Relaxed structures: Pnma Cs2S(001) on F-43m InP(100)

3 cells of Cs2S(001) on 8 of InP(100), with [100] along [01-1]; the film is strained by +3.6% and −1.7% in the plane and −0.8% along its normal. The learned potential PET-MAD placed the film on the substrate, for up to three pairs of terminations. DFT then relaxed up to 6 Å on each side of the interface, with the rest of the substrate held and the rest of the film rigid, and the same atoms of each slab alone.

The interface (48 Cs, 64 In, 64 P and 24 S atoms), relaxed in r2SCAN+rVV10:
200
Lattice="0 8.3241 0 -16.6482 0 0 0 0 57.6" pbc="T T F"
In -8.325 0.005 7.282
In -0.001 0.005 7.282
In -12.487 4.167 7.282
In -4.163 4.167 7.282
P -12.485 1.784 7.488
P -4.161 1.784 7.488
P -8.323 2.387 7.49
P 0.001 2.387 7.49
P -8.323 5.946 7.488
P 0.001 5.946 7.488
P -12.485 6.549 7.49
P -4.161 6.549 7.49
In -14.566 2.08 9.043
In -10.409 2.08 9.043
In -6.242 2.08 9.043
In -2.084 2.08 9.043
In -14.571 6.242 9.043
In -10.404 6.242 9.043
In -6.246 6.242 9.043
In -2.08 6.242 9.043
P -14.56 4.16 10.531
P -10.412 4.161 10.531
P -6.236 4.16 10.531
P -2.088 4.161 10.531
P -14.574 8.323 10.531
P -10.398 8.322 10.531
P -6.25 8.323 10.531
P -2.074 8.322 10.531
In -12.486 0 11.994
In -8.324 0 11.994
In -4.162 0 11.994
In 0 0 11.994
In -12.486 4.162 11.994
In -8.324 4.162 11.994
In -4.162 4.162 11.994
In 0 4.162 11.994
P -12.486 2.081 13.466
P -8.324 2.081 13.466
P -4.162 2.081 13.466
P 0 2.081 13.466
P -12.486 6.243 13.466
P -8.324 6.243 13.466
P -4.162 6.243 13.466
P 0 6.243 13.466
In -14.567 2.081 14.937
In -10.405 2.081 14.937
In -6.243 2.081 14.937
In -2.081 2.081 14.937
In -14.567 6.243 14.937
In -10.405 6.243 14.937
In -6.243 6.243 14.937
In -2.081 6.243 14.937
P -14.567 0 16.409
P -10.405 0 16.409
P -6.243 0 16.409
P -2.081 0 16.409
P -14.567 4.162 16.409
P -10.405 4.162 16.409
P -6.243 4.162 16.409
P -2.081 4.162 16.409
In -12.486 0 17.88
In -8.324 0 17.88
In -4.162 0 17.88
In 0 0 17.88
In -12.486 4.162 17.88
In -8.324 4.162 17.88
In -4.162 4.162 17.88
In 0 4.162 17.88
P -12.486 2.081 19.352
P -8.324 2.081 19.352
P -4.162 2.081 19.352
P 0 2.081 19.352
P -12.486 6.243 19.352
P -8.324 6.243 19.352
P -4.162 6.243 19.352
P 0 6.243 19.352
In -14.567 2.081 20.823
In -10.405 2.081 20.823
In -6.243 2.081 20.823
In -2.081 2.081 20.823
In -14.567 6.243 20.823
In -10.405 6.243 20.823
In -6.243 6.243 20.823
In -2.081 6.243 20.823
P -14.567 0 22.295
P -10.405 0 22.295
P -6.243 0 22.295
P -2.081 0 22.295
P -14.567 4.162 22.295
P -10.405 4.162 22.295
P -6.243 4.162 22.295
P -2.081 4.162 22.295
In -12.486 0 23.766
In -8.324 0 23.766
In -4.162 0 23.766
In 0 0 23.766
In -12.486 4.162 23.766
In -8.324 4.162 23.766
In -4.162 4.162 23.766
In 0 4.162 23.766
P -12.542 2.07 25.186
P -8.323 2.112 25.239
P -4.107 2.07 25.186
P -8.324 6.228 25.227
P -12.471 6.254 25.203
P -4.178 6.254 25.202
P -0.002 2.057 25.336
P -0.001 6.243 25.354
In -10.503 2.007 26.643
In -6.145 2.007 26.644
In -10.424 6.325 26.701
In -6.224 6.326 26.701
In -14.488 1.932 26.809
In -2.162 1.931 26.811
In -14.434 6.348 26.79
In -2.216 6.348 26.79
In -0.001 4.282 27.953
In -8.324 3.936 28.089
P -10.038 0.053 28.16
P -6.609 0.054 28.161
P -14.272 4.131 28.24
P -2.377 4.131 28.24
P -10.7 4.157 28.197
P -5.948 4.158 28.197
P -14.579 8.286 28.473
P -2.068 8.286 28.473
In -12.196 8.222 29.344
In -4.451 8.221 29.345
Cs -8.324 6.55 30.697
Cs -0.001 1.927 30.752
Cs -14.382 5.808 31.431
Cs -2.265 5.806 31.432
S -5.155 7.848 31.661
S -11.493 7.85 31.661
Cs -11.133 3.244 31.781
Cs -5.516 3.244 31.781
S 0 7.827 32.693
Cs -8.325 0.657 33.683
Cs -13.864 0.659 33.837
Cs -2.786 0.658 33.837
S -8.325 4.003 33.823
S -13.579 3.944 34.138
S -3.07 3.942 34.138
Cs -11.094 6.124 34.746
Cs -5.554 6.124 34.748
Cs 0.001 5.753 35.079
Cs -11.1 1.951 36.309
Cs -5.551 1.951 36.309
Cs -0.002 1.951 36.309
S -13.875 8.077 37.019
S -8.325 8.077 37.019
S -2.776 8.077 37.019
Cs -13.875 4.66 37.378
Cs -8.325 4.66 37.378
Cs -2.776 4.66 37.378
Cs -11.1 7.174 38.885
Cs -5.551 7.174 38.885
Cs -0.001 7.174 38.885
S -11.1 3.757 39.245
S -5.551 3.757 39.245
S -0.001 3.757 39.245
Cs -13.875 1.559 39.954
Cs -8.326 1.559 39.954
Cs -2.777 1.559 39.954
Cs -13.876 5.721 41.474
Cs -8.327 5.721 41.474
Cs -2.777 5.721 41.474
S -11.1 7.918 42.183
S -5.551 7.918 42.183
S -0.002 7.918 42.183
Cs -11.1 3.013 42.543
Cs -5.551 3.013 42.543
Cs -0.002 3.013 42.543
Cs -13.875 0.498 44.05
Cs -8.325 0.498 44.05
Cs -2.776 0.498 44.05
S -13.875 3.914 44.41
S -8.326 3.914 44.41
S -2.776 3.914 44.41
Cs -11.1 6.114 45.118
Cs -5.551 6.114 45.118
Cs -0.001 6.114 45.118
Cs -16.644 1.916 46.596
Cs -11.095 1.916 46.596
Cs -5.545 1.916 46.596
S -13.878 8.151 47.486
S -8.329 8.151 47.486
S -2.779 8.151 47.486
Cs -13.874 4.754 47.63
Cs -8.324 4.754 47.63
Cs -2.775 4.754 47.63
S -11.102 3.783 49.372
S -5.552 3.783 49.372
S -0.003 3.783 49.372
Cs -16.646 7.159 49.451
Cs -11.097 7.159 49.451
Cs -5.548 7.159 49.451
Cs -13.873 2.095 50.317
Cs -8.323 2.095 50.317
Cs -2.774 2.095 50.317

The strained slab of Pnma Cs2S(001) alone (48 Cs and 24 S atoms), relaxed in r2SCAN+rVV10:
72
Lattice="0 8.3241 0 -16.6482 0 0 0 0 33.6" pbc="T T F"
Cs -13.871 6.226 7.257
Cs -8.326 6.23 7.256
Cs -2.777 6.227 7.251
Cs -11.101 2.998 8.127
Cs -5.55 2.996 8.123
Cs 0 2.99 8.125
S -11.099 7.935 8.146
S -5.55 7.932 8.14
S 0 7.927 8.137
Cs -13.877 0.59 9.876
Cs -8.323 0.596 9.876
Cs -2.774 0.587 9.874
S -13.874 3.985 10.033
S -8.324 3.99 10.031
S -2.775 3.984 10.029
Cs -11.095 6.083 10.933
Cs -5.549 6.079 10.927
Cs -0.001 6.073 10.923
Cs -11.101 1.946 12.399
Cs -5.551 1.946 12.399
Cs -0.002 1.946 12.399
S -13.875 8.072 13.108
S -8.326 8.072 13.108
S -2.776 8.072 13.108
Cs -13.875 4.655 13.468
Cs -8.326 4.655 13.468
Cs -2.776 4.655 13.468
Cs -11.1 7.17 14.975
Cs -5.551 7.17 14.975
Cs -0.002 7.17 14.975
S -11.101 3.752 15.335
S -5.551 3.752 15.335
S -0.002 3.752 15.335
Cs -13.876 1.554 16.043
Cs -8.326 1.554 16.043
Cs -2.777 1.554 16.043
Cs -13.876 5.716 17.564
Cs -8.327 5.716 17.564
Cs -2.778 5.716 17.564
S -11.101 7.914 18.273
S -5.551 7.914 18.273
S -0.002 7.914 18.273
Cs -11.101 3.008 18.632
Cs -5.551 3.008 18.632
Cs -0.002 3.008 18.632
Cs -13.875 0.493 20.14
Cs -8.326 0.493 20.14
Cs -2.776 0.493 20.14
S -13.876 3.91 20.499
S -8.326 3.91 20.499
S -2.777 3.91 20.499
Cs -11.101 6.109 21.208
Cs -5.551 6.109 21.208
Cs -0.002 6.109 21.208
Cs -16.644 1.911 22.686
Cs -11.095 1.911 22.686
Cs -5.546 1.911 22.686
S -13.878 8.147 23.576
S -8.329 8.147 23.576
S -2.78 8.147 23.576
Cs -13.874 4.75 23.72
Cs -8.325 4.75 23.72
Cs -2.775 4.75 23.72
S -11.102 3.778 25.462
S -5.553 3.778 25.462
S -0.003 3.778 25.462
Cs -11.098 7.154 25.541
Cs -5.548 7.154 25.541
Cs 0.001 7.154 25.541
Cs -13.873 2.09 26.406
Cs -8.324 2.09 26.406
Cs -2.774 2.09 26.406

The interface (48 Cs, 64 In, 64 P and 24 S atoms), relaxed in r2SCAN+rVV10:
200
Lattice="0 8.3241 0 -16.6482 0 0 0 0 60.48" pbc="T T F"
P -12.482 2.026 7.674
P -4.158 2.026 7.674
P -16.644 6.188 7.674
P -8.32 6.188 7.674
In -14.092 2.087 9.496
In -10.884 2.091 9.507
In -5.768 2.087 9.496
In -2.56 2.091 9.507
In -9.93 6.25 9.496
In -1.606 6.25 9.496
In -15.046 6.253 9.507
In -6.722 6.253 9.507
P -14.572 0.008 10.908
P -10.405 0.005 10.905
P -6.248 0.008 10.908
P -2.081 0.005 10.905
P -14.568 4.167 10.905
P -10.41 4.17 10.908
P -6.243 4.167 10.905
P -2.086 4.17 10.908
In -8.328 0.025 12.403
In -0.003 0.025 12.403
In -8.326 4.137 12.399
In -0.002 4.137 12.399
In -12.489 4.187 12.403
In -4.165 4.187 12.403
In -12.488 8.3 12.399
In -4.164 8.3 12.399
P -12.486 2.081 13.867
P -8.324 2.081 13.867
P -4.162 2.081 13.867
P 0 2.081 13.867
P -12.486 6.243 13.867
P -8.324 6.243 13.867
P -4.162 6.243 13.867
P 0 6.243 13.867
In -14.567 2.081 15.339
In -10.405 2.081 15.339
In -6.243 2.081 15.339
In -2.081 2.081 15.339
In -14.567 6.243 15.339
In -10.405 6.243 15.339
In -6.243 6.243 15.339
In -2.081 6.243 15.339
P -14.567 0 16.811
P -10.405 0 16.811
P -6.243 0 16.811
P -2.081 0 16.811
P -14.567 4.162 16.811
P -10.405 4.162 16.811
P -6.243 4.162 16.811
P -2.081 4.162 16.811
In -12.486 0 18.282
In -8.324 0 18.282
In -4.162 0 18.282
In 0 0 18.282
In -12.486 4.162 18.282
In -8.324 4.162 18.282
In -4.162 4.162 18.282
In 0 4.162 18.282
P -12.486 2.081 19.754
P -8.324 2.081 19.754
P -4.162 2.081 19.754
P 0 2.081 19.754
P -12.486 6.243 19.754
P -8.324 6.243 19.754
P -4.162 6.243 19.754
P 0 6.243 19.754
In -14.567 2.081 21.225
In -10.405 2.081 21.225
In -6.243 2.081 21.225
In -2.081 2.081 21.225
In -14.567 6.243 21.225
In -10.405 6.243 21.225
In -6.243 6.243 21.225
In -2.081 6.243 21.225
P -14.567 0 22.697
P -10.405 0 22.697
P -6.243 0 22.697
P -2.081 0 22.697
P -14.567 4.162 22.697
P -10.405 4.162 22.697
P -6.243 4.162 22.697
P -2.081 4.162 22.697
In -12.486 0 24.168
In -8.324 0 24.168
In -4.162 0 24.168
In 0 0 24.168
In -12.486 4.162 24.168
In -8.324 4.162 24.168
In -4.162 4.162 24.168
In 0 4.162 24.168
P -12.486 2.081 25.64
P -8.324 2.081 25.64
P -4.162 2.081 25.64
P 0 2.081 25.64
P -12.486 6.243 25.64
P -8.324 6.243 25.64
P -4.162 6.243 25.64
P 0 6.243 25.64
In -14.564 2.075 27.149
In -10.417 2.105 27.071
In -6.226 2.08 27.087
In -2.08 2.068 27.131
In -2.066 6.2 27.136
In -10.387 6.279 27.113
In -6.261 6.256 27.089
In -14.582 6.24 27.16
P -6.246 0.009 28.589
P -10.372 0.064 28.588
P -2.006 4.112 28.648
P -10.445 4.169 28.558
P -6.282 4.167 28.552
P -1.973 8.309 28.6
P -14.663 0.015 28.657
P -14.682 4.137 28.662
In -4.085 7.728 29.792
In -12.563 4.616 29.924
In -4.155 4.565 29.877
In -12.514 7.924 29.89
In -8.306 0.596 29.998
In -8.38 3.749 29.964
In -0.03 4.313 30.419
In -0.049 8.057 30.394
P -11.991 6.278 31.621
P -4.328 6.186 31.706
P -16.382 2.017 31.847
P -8.065 2.209 31.837
Cs -4.645 1.488 32.536
S -1.118 1.884 33.41
Cs -14.628 7.757 33.685
Cs -9.578 7.969 33.849
Cs -1.426 5.426 34.055
Cs -6.493 5.091 34.526
Cs -12.169 4.716 34.702
S -12.281 1.411 34.877
S -6.499 1.662 35.01
Cs -15.204 2.433 36.074
Cs -3.527 2.263 36.236
Cs -9.39 2.487 36.293
S -15.146 5.76 36.477
S -3.664 5.601 36.612
S -9.353 5.826 36.559
Cs -1.067 7.758 37.359
Cs -12.184 7.849 37.514
Cs -6.519 7.823 37.46
Cs -12.14 3.711 38.791
Cs -6.591 3.711 38.791
Cs -1.042 3.711 38.791
S -14.915 1.513 39.5
S -9.366 1.513 39.5
S -3.816 1.513 39.5
Cs -14.915 6.419 39.86
Cs -9.365 6.419 39.86
Cs -3.816 6.419 39.86
Cs -12.14 0.61 41.367
Cs -6.591 0.61 41.367
Cs -1.041 0.61 41.367
S -12.14 5.517 41.727
S -6.591 5.517 41.727
S -1.042 5.517 41.727
Cs -14.915 3.319 42.435
Cs -9.366 3.319 42.435
Cs -3.817 3.319 42.435
Cs -14.916 7.481 43.956
Cs -9.367 7.481 43.956
Cs -3.817 7.481 43.956
S -12.141 1.354 44.664
S -6.591 1.354 44.664
S -1.042 1.354 44.664
Cs -12.141 4.773 45.024
Cs -6.591 4.773 45.024
Cs -1.042 4.773 45.024
Cs -14.915 2.258 46.531
Cs -9.365 2.258 46.531
Cs -3.816 2.258 46.531
S -14.915 5.674 46.891
S -9.366 5.674 46.891
S -3.817 5.674 46.891
Cs -12.14 7.873 47.599
Cs -6.591 7.873 47.599
Cs -1.042 7.873 47.599
Cs -12.135 3.676 49.078
Cs -6.585 3.676 49.078
Cs -1.036 3.676 49.078
S -14.918 1.587 49.968
S -9.369 1.587 49.968
S -3.819 1.587 49.968
Cs -14.914 6.514 50.111
Cs -9.364 6.514 50.111
Cs -3.815 6.514 50.111
Cs -12.137 0.595 51.933
Cs -6.588 0.595 51.933
Cs -1.038 0.595 51.933
S -12.142 5.543 51.854
S -6.592 5.543 51.854
S -1.043 5.543 51.854
Cs -14.913 3.855 52.798
Cs -9.363 3.855 52.798
Cs -3.814 3.855 52.798
